Relaxed structures: F-43m BeTe(100) on P43212 ZnP2(001)

8 cells of BeTe(100) on 5 of ZnP2(001), with [001] along [120]; the film is strained by −0.2% and −0.2% in the plane and +0.3% along its normal. The learned potential PET-MAD placed the film on the substrate, for up to three pairs of terminations. DFT then relaxed up to 6 Å on each side of the interface, with the rest of the substrate held and the rest of the film rigid, and the same atoms of each slab alone.

The interface (56 Be, 80 P, 56 Te and 40 Zn atoms), relaxed in r2SCAN+rVV10:
232
Lattice="5.0366 10.0732 0 -10.0732 5.0366 0 0 0 50.4" pbc="T T F"
P -1.407 1.012 7.136
P -6.443 6.048 7.136
P -1.407 6.048 7.136
P -6.443 11.085 7.136
P -1.407 11.085 7.136
Zn -8.041 4.403 7.543
Zn -3.005 4.403 7.543
Zn 2.032 4.403 7.543
Zn -3.005 9.44 7.543
Zn 2.032 9.44 7.543
P -2.405 2.392 8.486
P -10.039 5.072 8.531
P -5.003 5.072 8.531
P 0.034 5.072 8.531
P -7.441 7.429 8.486
P -2.405 7.429 8.486
P 2.632 7.429 8.486
P -5.003 10.109 8.531
P 0.034 10.109 8.531
P -2.405 12.465 8.486
P -9.102 6.626 9.729
P -4.066 6.626 9.729
P 0.971 6.626 9.729
P -4.066 11.663 9.729
P 0.971 11.663 9.729
Zn -5.735 3.268 9.876
Zn -0.698 3.268 9.876
Zn -5.735 8.305 9.876
Zn -0.698 8.305 9.876
Zn -5.735 13.341 9.876
Zn -8.33 5.718 11.728
Zn -3.293 5.718 11.728
Zn 1.743 5.718 11.728
Zn -3.293 10.755 11.728
Zn 1.743 10.755 11.728
P -6.642 4.037 11.882
P -1.606 4.037 11.882
P -6.642 9.074 11.882
P -1.606 9.074 11.882
P 3.431 9.074 11.882
P -2.477 2.422 13.111
P -5.078 4.94 13.076
P -0.042 4.94 13.076
P -7.513 7.459 13.111
P -2.477 7.459 13.111
P 2.56 7.459 13.111
P -5.078 9.977 13.076
P -0.042 9.977 13.076
P -2.477 12.495 13.111
P -5.078 15.014 13.076
P -0.913 1.519 14.305
P -5.949 6.556 14.305
P -0.913 6.556 14.305
P -5.949 11.592 14.305
P -0.913 11.592 14.305
Zn -4.262 3.2 14.459
Zn 0.775 3.2 14.459
Zn -4.262 8.236 14.459
Zn 0.775 8.236 14.459
Zn -4.262 13.273 14.459
Zn -6.873 5.811 16.32
Zn -1.837 5.811 16.32
Zn -6.873 10.848 16.32
Zn -1.837 10.848 16.32
Zn 3.2 10.848 16.32
P -3.518 4.124 16.474
P 1.519 4.124 16.474
P -3.518 9.16 16.474
P 1.519 9.161 16.474
P -3.518 14.197 16.474
P -2.615 2.56 17.668
P -5.133 4.995 17.702
P -0.096 4.995 17.702
P -7.651 7.597 17.668
P -2.615 7.597 17.668
P 2.422 7.597 17.668
P -5.133 10.032 17.702
P -0.096 10.032 17.702
P 4.94 10.032 17.702
P -2.615 12.633 17.668
P -6.009 3.418 18.91
P -1.016 3.444 18.907
P -6.03 8.461 18.888
P -1.017 8.478 18.921
P 4.048 8.451 18.887
Zn 0.678 1.752 19.019
Zn 0.664 6.804 19.03
Zn -4.337 11.827 19.033
Zn 0.681 11.793 19.039
Zn -4.356 6.761 19.1
Zn -6.839 9.416 20.829
Zn -1.856 4.409 20.873
P -8.371 5.987 20.927
Zn 3.289 9.308 20.907
Zn -6.654 4.312 20.985
P 1.549 6.013 21.018
Zn -1.783 9.362 20.973
P 1.54 10.923 21.03
P -3.402 11.137 21.048
P -3.567 6.076 21.254
P -2.573 2.522 22.133
P -9.96 5.127 22.111
P -5.091 10.31 22.116
P -0.009 5.041 22.181
P -7.676 7.679 22.165
P 2.488 7.566 22.288
P 0.009 10.102 22.351
P -2.494 12.67 22.352
P -2.698 7.733 22.465
P -4.99 5.065 22.564
Zn -0.689 1.857 23.417
Zn -0.751 6.84 23.442
P -4.016 3.247 23.522
P 0.965 3.555 23.503
P 0.999 8.496 23.485
P -4.344 8.786 23.482
P -3.983 13.802 23.493
Zn -5.994 7.004 23.639
Zn -5.699 12.1 23.6
Zn -0.808 11.829 23.829
Be -2.61 2.871 25.138
Be -7.811 4.725 25.081
Be -4.322 9.723 25.374
Be 0.671 7.924 25.458
Te -1.552 0.79 25.881
Te -7.667 6.924 26.008
Te 1.012 5.738 26.173
Te -5.28 11.739 26.175
Te -1.452 13.212 26.163
Te -2.663 4.771 26.338
Te -0.456 9.715 26.31
Te -3.878 7.936 26.638
Be 0.305 1.387 27.447
Be -4.571 3.914 27.613
Be 2.863 6.28 27.645
Be 1.586 10.192 27.564
Be -3.375 12.612 27.584
Be -0.79 5.192 27.737
Be -5.929 7.502 27.741
Be -2.111 8.886 27.893
Te -4.051 14.574 28.91
Te -0.197 3.207 29.008
Te 2.324 8.283 28.971
Te 1.052 12.056 29.022
Te -5.296 5.663 29.136
Te -6.579 9.458 29.068
Te -2.782 10.828 29.132
Te -1.414 7.004 29.205
Be -2.095 2.591 30.445
Be 4.185 8.895 30.426
Be 1.638 3.828 30.48
Be -7.214 5.077 30.459
Be -3.373 6.359 30.497
Be 0.477 7.649 30.498
Be -4.68 10.134 30.48
Be -0.839 11.422 30.471
Te -2.746 4.476 31.88
Te 1.031 5.735 31.88
Te -7.783 6.994 31.88
Te -4.006 8.253 31.88
Te -0.228 9.512 31.88
Te 3.549 10.772 31.88
Te -5.265 12.031 31.88
Te -1.487 13.29 31.88
Be 0.402 1.328 33.295
Be -4.635 3.846 33.295
Be -0.858 5.106 33.295
Be 2.92 6.365 33.295
Be -5.894 7.624 33.295
Be -2.117 8.883 33.295
Be 1.661 10.142 33.295
Be -3.376 12.66 33.295
Te -0.228 3.217 34.71
Te -5.265 5.735 34.71
Te -1.487 6.994 34.71
Te 2.29 8.253 34.71
Te -6.524 9.512 34.71
Te -2.746 10.772 34.71
Te 1.031 12.031 34.71
Te -4.006 14.549 34.71
Be -2.117 2.587 36.125
Be 1.661 3.846 36.125
Be -7.154 5.106 36.125
Be -3.376 6.365 36.125
Be 0.402 7.624 36.125
Be 4.179 8.883 36.125
Be -4.635 10.142 36.125
Be -0.858 11.401 36.125
Te -2.746 4.476 37.54
Te 1.031 5.735 37.54
Te -7.783 6.994 37.54
Te -4.006 8.253 37.54
Te -0.228 9.512 37.54
Te 3.549 10.772 37.54
Te -5.265 12.031 37.54
Te -1.487 13.29 37.54
Be 0.402 1.328 38.955
Be -4.635 3.846 38.955
Be -0.858 5.106 38.955
Be 2.92 6.365 38.955
Be -5.894 7.624 38.955
Be -2.117 8.883 38.955
Be 1.661 10.142 38.955
Be -3.376 12.66 38.955
Te -0.234 3.228 40.34
Te -5.271 5.746 40.34
Te 2.284 8.264 40.34
Te -2.753 10.783 40.34
Te -1.478 6.967 40.397
Te -6.514 9.486 40.397
Te 1.041 12.004 40.397
Te -3.996 14.522 40.397
Be -2.073 2.655 41.861
Be 1.581 3.874 41.859
Be -7.109 5.173 41.861
Be -3.456 6.392 41.859
Be 0.445 7.692 41.861
Be 4.099 8.91 41.859
Be -4.591 10.21 41.861
Be -0.937 11.429 41.859
Be -0.993 5.526 42.608
Be -6.03 8.045 42.608
Be 1.525 10.563 42.608
Be -3.511 13.081 42.608
Te -1.372 0.793 43.293
Te -6.408 3.311 43.293
Te -2.889 4.485 43.289
Te 1.147 5.829 43.293
Te -7.926 7.003 43.289
Te -3.89 8.348 43.293
Te -0.371 9.522 43.289
Te -5.407 12.04 43.289

The strained slab of F-43m BeTe(100) alone (56 Be and 56 Te atoms), relaxed in r2SCAN+rVV10:
112
Lattice="5.0366 10.0732 0 -10.0732 5.0366 0 0 0 30.24" pbc="T T F"
Be -4.641 10.146 6.451
Te -2.781 4.599 6.56
Te 1.08 5.597 6.556
Te -7.831 7.151 6.554
Te -3.921 8.058 6.568
Te -0.252 9.661 6.563
Te 3.594 10.662 6.561
Te -5.32 12.247 6.567
Te -1.419 13.157 6.562
Be -6.784 5.241 7.085
Be 0.789 7.75 7.12
Be -2.501 2.464 7.222
Be 0.402 1.341 8.029
Be -4.624 3.865 8.007
Be -0.854 5.105 8.029
Be 2.925 6.31 8.013
Be -5.923 7.678 8.014
Be -2.084 8.895 8.036
Be 1.677 10.147 8.006
Be -3.349 12.678 8.036
Te -0.214 3.227 9.489
Te -5.3 5.743 9.48
Te -1.489 6.995 9.481
Te 2.264 8.236 9.481
Te -6.505 9.523 9.501
Te -2.754 10.775 9.471
Te 1.07 12.05 9.497
Te -4.007 14.557 9.48
Be -2.078 2.606 10.904
Be 1.672 3.855 10.891
Be -7.182 5.105 10.9
Be -3.356 6.379 10.894
Be 0.374 7.617 10.901
Be 4.204 8.894 10.895
Be -4.624 10.151 10.89
Be -0.903 11.392 10.893
Te -2.751 4.48 12.303
Te 1.026 5.739 12.303
Te -7.788 6.998 12.303
Te -4.01 8.257 12.303
Te -0.233 9.516 12.303
Te 3.545 10.775 12.303
Te -5.269 12.034 12.303
Te -1.492 13.294 12.303
Be 0.397 1.332 13.718
Be -4.64 3.85 13.718
Be -0.863 5.109 13.718
Be 2.915 6.368 13.718
Be -5.899 7.628 13.718
Be -2.122 8.887 13.718
Be 1.656 10.146 13.718
Be -3.381 12.664 13.718
Te -0.233 3.22 15.133
Te -5.269 5.739 15.133
Te -1.492 6.998 15.133
Te 2.285 8.257 15.133
Te -6.529 9.516 15.133
Te -2.751 10.775 15.133
Te 1.026 12.034 15.133
Te -4.01 14.553 15.133
Be -2.122 2.591 16.548
Be 1.656 3.85 16.548
Be -7.158 5.109 16.548
Be -3.381 6.368 16.548
Be 0.397 7.628 16.548
Be 4.174 8.887 16.548
Be -4.64 10.146 16.548
Be -0.863 11.405 16.548
Te -2.751 4.48 17.963
Te 1.026 5.739 17.963
Te -7.788 6.998 17.963
Te -4.01 8.257 17.963
Te -0.233 9.516 17.963
Te 3.545 10.775 17.963
Te -5.269 12.034 17.963
Te -1.492 13.294 17.963
Be 0.397 1.332 19.378
Be -4.64 3.85 19.378
Be -0.863 5.109 19.378
Be 2.915 6.368 19.378
Be -5.899 7.628 19.378
Be -2.122 8.887 19.378
Be 1.656 10.146 19.378
Be -3.381 12.664 19.378
Te -0.239 3.232 20.763
Te -5.276 5.75 20.763
Te -1.482 6.971 20.82
Te 2.279 8.268 20.763
Te -6.519 9.489 20.82
Te -2.758 10.786 20.763
Te 1.036 12.008 20.82
Te -4.001 14.526 20.82
Be -2.078 2.659 22.284
Be 1.576 3.877 22.281
Be -7.114 5.177 22.284
Be -3.46 6.396 22.281
Be 0.441 7.695 22.284
Be 4.095 8.914 22.281
Be -4.596 10.214 22.284
Be -0.942 11.432 22.281
Be -0.998 5.53 23.03
Be -6.034 8.048 23.03
Be 1.521 10.567 23.03
Be -3.516 13.085 23.03
Te -1.377 0.796 23.716
Te -6.413 3.315 23.716
Te -2.894 4.489 23.712
Te 1.142 5.833 23.716
Te -7.931 7.007 23.712
Te -3.895 8.351 23.716
Te -0.376 9.525 23.712
Te -5.412 12.044 23.712

The interface (56 Be, 80 P, 56 Te and 40 Zn atoms), relaxed in r2SCAN+rVV10:
232
Lattice="5.0366 10.0732 0 -10.0732 5.0366 0 0 0 53.76" pbc="T T F"
P -1.407 1.012 7.329
P -6.443 6.048 7.329
P -1.407 6.048 7.329
P -6.443 11.085 7.329
P -1.407 11.085 7.329
Zn -8.041 4.403 7.737
Zn -3.005 4.403 7.737
Zn 2.032 4.403 7.737
Zn -3.005 9.44 7.737
Zn 2.032 9.44 7.737
P -2.405 2.392 8.679
P -10.039 5.072 8.724
P -5.003 5.072 8.724
P 0.034 5.072 8.724
P -7.441 7.429 8.679
P -2.405 7.429 8.679
P 2.632 7.429 8.679
P -5.003 10.109 8.724
P 0.034 10.109 8.724
P -2.405 12.465 8.679
P -9.102 6.626 9.922
P -4.066 6.626 9.922
P 0.971 6.626 9.922
P -4.066 11.663 9.922
P 0.971 11.663 9.922
Zn -5.735 3.268 10.069
Zn -0.698 3.268 10.069
Zn -5.735 8.305 10.069
Zn -0.698 8.305 10.069
Zn -5.735 13.341 10.069
Zn -8.33 5.718 11.921
Zn -3.293 5.718 11.921
Zn 1.743 5.718 11.921
Zn -3.293 10.755 11.921
Zn 1.743 10.755 11.921
P -6.642 4.037 12.075
P -1.606 4.037 12.075
P -6.642 9.074 12.075
P -1.606 9.074 12.075
P 3.431 9.074 12.075
P -2.477 2.422 13.304
P -5.078 4.94 13.27
P -0.042 4.94 13.27
P -7.513 7.459 13.304
P -2.477 7.459 13.304
P 2.56 7.459 13.304
P -5.078 9.977 13.27
P -0.042 9.977 13.27
P -2.477 12.495 13.304
P -5.078 15.014 13.27
P -0.913 1.519 14.498
P -5.949 6.556 14.498
P -0.913 6.556 14.498
P -5.949 11.592 14.498
P -0.913 11.592 14.498
Zn -4.262 3.2 14.652
Zn 0.775 3.2 14.652
Zn -4.262 8.236 14.652
Zn 0.775 8.236 14.652
Zn -4.262 13.273 14.652
Zn -6.873 5.811 16.513
Zn -1.837 5.811 16.513
Zn -6.873 10.848 16.513
Zn -1.837 10.848 16.513
Zn 3.2 10.848 16.513
P -3.518 4.124 16.667
P 1.519 4.124 16.667
P -3.518 9.16 16.667
P 1.519 9.161 16.667
P -3.518 14.197 16.667
P -2.615 2.56 17.861
P -5.133 4.995 17.896
P -0.096 4.995 17.896
P -7.651 7.597 17.861
P -2.615 7.597 17.861
P 2.422 7.597 17.861
P -5.133 10.032 17.896
P -0.096 10.032 17.896
P 4.94 10.032 17.896
P -2.615 12.633 17.861
P -6.037 3.427 19.101
P -0.988 3.421 19.092
P -6.026 8.46 19.089
P -1.003 8.466 19.09
P 4.045 8.465 19.097
Zn -4.353 6.768 19.237
Zn 0.681 6.783 19.235
Zn -4.355 11.813 19.247
Zn 0.686 11.826 19.226
Zn 0.69 1.731 19.252
Zn -6.801 4.328 21.127
Zn -1.72 4.338 21.106
Zn -6.772 9.393 21.086
Zn -1.804 9.408 21.064
Zn 3.332 9.401 21.117
P -3.441 5.982 21.231
P 1.624 6.05 21.232
P 1.656 11.088 21.206
P -8.482 6.015 21.277
P -3.489 11.077 21.294
P 0.051 10.16 22.322
P 0.099 5.086 22.433
P -2.648 7.661 22.443
P -2.557 2.627 22.498
P -4.963 5.037 22.459
P -10.013 5.104 22.53
P -7.599 7.662 22.467
P 2.409 7.711 22.485
P -5.016 10.104 22.488
P -2.652 12.713 22.55
Zn -0.633 7.083 23.396
Zn -0.615 12.1 23.424
Zn -5.697 12.095 23.517
Zn -0.604 2.023 23.626
Zn -5.709 6.939 23.608
P 0.97 8.748 23.746
P -3.967 3.584 23.833
P 1.11 3.652 23.789
P -4.043 8.588 23.795
P -4.03 13.703 23.91
Te -5.798 5.384 26.26
Te -0.99 2.997 26.371
Te -3.159 10.657 26.353
Te 2.096 7.366 26.461
Be 0.602 3.324 28
Be -7.2 4.923 28.015
Be -4.367 5.859 27.997
Be 0.5 7.386 28.08
Be 3.284 8.317 28.134
Be -4.532 10.036 28.052
Be -1.787 10.957 28.127
Be -2.263 2.374 28.15
Te 0.522 5.345 29.343
Te -8.3 6.657 29.273
Te -4.464 7.923 29.259
Te -0.659 9.157 29.29
Te 3.045 10.392 29.345
Te -3.286 4.159 29.365
Te -5.674 11.675 29.409
Te -1.937 12.999 29.373
Be -6.38 7.318 30.704
Be -2.566 8.501 30.718
Be -0.074 0.956 30.75
Be -5.117 3.513 30.817
Be -1.362 4.776 30.772
Be 2.452 5.977 30.753
Be 1.165 9.805 30.783
Be -3.82 12.343 30.808
Te -0.712 2.863 32.155
Te -5.753 5.428 32.163
Te -1.965 6.652 32.174
Te 1.813 7.893 32.16
Te -6.997 9.156 32.168
Te -3.198 10.407 32.156
Te 0.553 11.689 32.187
Te -4.478 14.214 32.187
Be -2.592 2.242 33.578
Be 1.186 3.502 33.578
Be -7.628 4.761 33.578
Be -3.851 6.02 33.578
Be -0.074 7.279 33.578
Be 3.704 8.538 33.578
Be -5.11 9.797 33.578
Be -1.333 11.056 33.578
Te -3.221 4.131 34.993
Te 0.556 5.39 34.993
Te -8.258 6.649 34.993
Te -4.481 7.909 34.993
Te -0.703 9.168 34.993
Te 3.074 10.427 34.993
Te -5.74 11.686 34.993
Te -1.962 12.945 34.993
Be -0.074 0.983 36.408
Be -5.11 3.501 36.408
Be -1.333 4.761 36.408
Be 2.445 6.02 36.408
Be -6.369 7.279 36.408
Be -2.592 8.538 36.408
Be 1.186 9.797 36.408
Be -3.851 12.316 36.408
Te -0.703 2.872 37.823
Te -5.74 5.39 37.823
Te -1.962 6.649 37.823
Te 1.815 7.909 37.823
Te -6.999 9.168 37.823
Te -3.221 10.427 37.823
Te 0.556 11.686 37.823
Te -4.481 14.204 37.823
Be -2.592 2.242 39.238
Be 1.186 3.502 39.238
Be -7.628 4.761 39.238
Be -3.851 6.02 39.238
Be -0.074 7.279 39.238
Be 3.704 8.538 39.238
Be -5.11 9.797 39.238
Be -1.333 11.056 39.238
Te -3.221 4.131 40.653
Te 0.556 5.39 40.653
Te -8.258 6.649 40.653
Te -4.481 7.909 40.653
Te -0.703 9.168 40.653
Te 3.074 10.427 40.653
Te -5.74 11.686 40.653
Te -1.962 12.945 40.653
Be -0.047 0.993 42.063
Be -5.084 3.511 42.063
Be -1.362 4.751 42.061
Be 2.471 6.029 42.063
Be -6.399 7.269 42.061
Be -2.566 8.548 42.063
Be 1.156 9.788 42.061
Be -3.88 12.306 42.061
Te -0.705 2.873 43.491
Te -5.742 5.391 43.491
Te -1.965 6.647 43.492
Te 1.813 7.909 43.491
Te -7.001 9.165 43.492
Te -3.224 10.428 43.491
Te 0.553 11.684 43.492
Te -4.483 14.202 43.492
Be -2.423 1.72 44.742
Be 1.008 4.019 44.742
Be -7.46 4.239 44.742
Be -4.028 6.537 44.742
Be 0.095 6.757 44.742
Be 3.527 9.055 44.742
Be -4.941 9.275 44.742
Be -1.51 11.574 44.742
Te 0.552 5.386 46.502
Te -4.485 7.905 46.502
Te 3.07 10.423 46.502
Te -1.967 12.941 46.502

The strained slab of F-43m BeTe(100) alone (56 Be and 56 Te atoms), relaxed in r2SCAN+rVV10:
112
Lattice="5.0366 10.0732 0 -10.0732 5.0366 0 0 0 33.6" pbc="T T F"
Te -0.692 2.878 6.698
Te -5.729 5.397 6.698
Te 1.826 7.915 6.699
Te -3.21 10.433 6.698
Be -2.076 2.418 8.444
Be 0.69 3.34 8.445
Be -7.113 4.936 8.444
Be -4.346 5.859 8.445
Be 0.442 7.455 8.444
Be 3.209 8.377 8.445
Be -4.594 9.973 8.444
Be -1.828 10.895 8.444
Te -3.211 4.138 9.717
Te 0.566 5.397 9.718
Te -8.248 6.656 9.717
Te -4.471 7.916 9.718
Te -0.693 9.175 9.717
Te 3.084 10.434 9.718
Te -5.729 11.693 9.717
Te -1.952 12.953 9.718
Be -0.055 0.966 11.152
Be -5.092 3.485 11.152
Be -1.331 4.793 11.152
Be 2.463 6.003 11.152
Be -6.368 7.311 11.152
Be -2.574 8.521 11.151
Be 1.187 9.83 11.152
Be -3.85 12.348 11.151
Te -0.694 2.88 12.545
Te -5.731 5.398 12.545
Te 1.824 7.916 12.545
Te -3.212 10.434 12.545
Te -1.953 6.657 12.567
Te -6.99 9.175 12.567
Te 0.565 11.694 12.567
Te -4.472 14.212 12.567
Be -2.583 2.251 13.963
Be 1.194 3.51 13.963
Be -7.62 4.769 13.963
Be -3.842 6.028 13.963
Be -0.065 7.287 13.963
Be 3.713 8.546 13.963
Be -5.101 9.806 13.963
Be -1.324 11.065 13.963
Te -3.213 4.139 15.378
Te 0.565 5.399 15.378
Te -8.249 6.658 15.378
Te -4.472 7.917 15.378
Te -0.694 9.176 15.378
Te 3.083 10.435 15.378
Te -5.731 11.694 15.378
Te -1.954 12.954 15.378
Be -0.065 0.992 16.793
Be -5.101 3.51 16.793
Be -1.324 4.769 16.793
Be 2.454 6.028 16.793
Be -6.361 7.287 16.793
Be -2.583 8.546 16.793
Be 1.194 9.806 16.793
Be -3.842 12.324 16.793
Te -0.694 2.88 18.208
Te -5.731 5.399 18.208
Te -1.954 6.658 18.208
Te 1.824 7.917 18.208
Te -6.99 9.176 18.208
Te -3.213 10.435 18.208
Te 0.565 11.694 18.208
Te -4.472 14.213 18.208
Be -2.583 2.251 19.623
Be 1.194 3.51 19.623
Be -7.62 4.769 19.623
Be -3.842 6.028 19.623
Be -0.065 7.287 19.623
Be 3.713 8.546 19.623
Be -5.101 9.806 19.623
Be -1.324 11.065 19.623
Te -3.213 4.139 21.038
Te 0.565 5.399 21.038
Te -8.249 6.658 21.038
Te -4.472 7.917 21.038
Te -0.694 9.176 21.038
Te 3.083 10.435 21.038
Te -5.731 11.694 21.038
Te -1.954 12.954 21.038
Be -0.038 1.001 22.448
Be -5.075 3.519 22.448
Be -1.353 4.759 22.446
Be 2.48 6.038 22.448
Be -6.39 7.278 22.446
Be -2.557 8.556 22.448
Be 1.165 9.796 22.446
Be -3.872 12.314 22.446
Te -0.697 2.881 23.877
Te -5.733 5.399 23.877
Te -1.956 6.655 23.877
Te 1.822 7.918 23.877
Te -6.993 9.174 23.877
Te -3.215 10.436 23.877
Te 0.562 11.692 23.877
Te -4.474 14.21 23.877
Be -2.414 1.729 25.128
Be 1.017 4.027 25.128
Be -7.451 4.247 25.128
Be -4.02 6.545 25.128
Be 0.104 6.765 25.128
Be 3.535 9.064 25.128
Be -4.932 9.284 25.128
Be -1.501 11.582 25.128
Te 0.56 5.395 26.888
Te -4.476 7.913 26.888
Te 3.079 10.431 26.888
Te -1.958 12.95 26.888
